Relaxed surfaces of Sn2O3 (P21/c)

Miller indices refer to the conventional cell with roughly a = 11.1 Å, b = 4.8 Å, c = 5.8 Å, beta = 102.0°. A slab's termination, or an adsorbate's site, needn't be the most stable one. Unless it was free, the lattice is the bulk crystal's, which may come from another functional.

A (100) slab (12 O and 8 Sn atoms), relaxed in r2SCAN+rVV10:
20
Lattice="4.8086 0 0 0 5.7436 0 0 0 22.2313" pbc="T T F"
Sn 4.799 0.309 7.139
Sn 2.414 3.181 7.139
O 1.537 1.432 7.931
O 0.868 4.303 7.931
O 3.857 0.077 8.994
O 3.356 2.949 8.994
Sn 2.412 1.305 9.802
Sn 4.801 4.177 9.802
O 0.932 2.507 10.59
O 1.472 5.379 10.59
O 3.337 1.163 11.642
O 3.876 4.035 11.642
Sn 0.008 2.365 12.429
Sn 2.396 5.236 12.429
O 0.951 0.72 13.237
O 1.453 3.592 13.237
O 3.941 2.238 14.3
O 3.272 5.11 14.3
Sn 0.009 0.489 15.092
Sn 2.395 3.361 15.092
